Relaxed structures: Fm-3m YH2(111) on P-3m1 MgCl2(0001)

1 cell of YH2(111) on 1 of MgCl2(0001), with [1-10] along [11-20]; the film is strained by −1.5% and −1.5% in the plane and +0.7% along its normal. The learned potential PET-MAD placed the film on the substrate, for up to three pairs of terminations. DFT then relaxed up to 6 Å on each side of the interface, with the rest of the substrate held and the rest of the film rigid, and the same atoms of each slab alone.

The interface (8 Cl, 8 H, 4 Mg and 4 Y atoms), relaxed in r2SCAN+rVV10:
24
Lattice="3.6148 0 0 -1.8074 3.1305 0 0 0 48" pbc="T T F"
Cl 1.804 1.04 7.445
Mg 1.801 3.126 8.823
Cl -0.005 2.082 10.188
Cl 1.807 1.044 13.281
Mg 0 0 14.647
Cl 0 2.087 16.013
Cl 1.807 1.044 19.125
Mg 0 0 20.491
Cl 0 2.087 21.858
Cl 1.789 1.05 24.826
Mg 3.596 0.006 26.194
Cl -0.02 2.093 27.549
H 3.587 0.001 29.864
Y -0.029 2.088 30.737
H 1.778 1.044 31.4
H -0.028 2.086 32.904
Y 1.779 1.043 33.672
H 3.586 0 34.446
H 1.792 1.036 35.905
Y 1.793 3.121 36.668
H -0.015 2.079 37.463
H 1.788 3.121 38.95
Y -0.014 2.077 39.655
H 1.794 1.04 40.604

The slab of P-3m1 MgCl2(0001) alone (8 Cl and 4 Mg atoms), relaxed in r2SCAN+rVV10:
12
Lattice="3.6148 0 0 -1.8074 3.1305 0 0 0 33.6" pbc="T T F"
Cl 1.804 1.04 6.681
Mg 1.801 3.126 8.059
Cl -0.005 2.082 9.424
Cl 1.807 1.044 12.517
Mg 0 0 13.883
Cl 0 2.087 15.249
Cl 1.807 1.044 18.362
Mg 0 0 19.728
Cl 0 2.087 21.094
Cl 1.81 1.046 24.177
Mg 0.001 0.003 25.546
Cl 0.002 2.089 26.919

The strained slab of Fm-3m YH2(111) alone (8 H and 4 Y atoms), relaxed in r2SCAN+rVV10:
12
Lattice="3.6148 0 0 -1.8074 3.1305 0 0 0 24" pbc="T T F"
H 3.59 0.005 6.589
Y -0.027 2.093 7.563
H 1.782 1.049 8.211
H -0.031 2.093 9.721
Y 1.775 1.05 10.494
H 3.581 0.007 11.278
H 1.773 1.049 12.735
Y 3.58 0.004 13.498
H -0.035 2.092 14.293
H 3.576 0.004 15.78
Y -0.034 2.09 16.485
H 1.775 1.053 17.434
